Relaxed point defects in Na3VO4 (Imma)

Each is one defect in a periodic cell, named by the atoms that it adds and removes. Nearby atoms may have rearranged, and its site needn't be the most stable one. Unless it was free, the lattice is the bulk crystal's, which may come from another functional.

One interstitial He atom (HeNa6O8V2), relaxed in r2SCAN with the lattice free:
17
Lattice="0 -6.7592 -0.0001 4.3434 3.3796 -4.114 4.405 -3.3796 4.1807" pbc="T T T"
Na 4.284 1.68 -2.755
V 4.366 -1.699 -2.594
O 4.357 -3.127 -1.621
O 4.357 -0.272 -1.621
O 1.328 -1.699 -0.488
O 7.378 -1.699 -0.449
Na 2.773 -3.371 0.027
Na 5.991 -3.407 0.003
Na 2.773 -0.028 0.027
Na 5.991 0.009 0.003
O 1.386 -5.079 0.479
O 7.436 -5.079 0.518
O 4.407 -6.507 1.65
O 4.407 -3.651 1.65
He 2.21 -1.699 2.072
V 4.398 -5.079 2.623
Na 4.48 -8.459 2.785
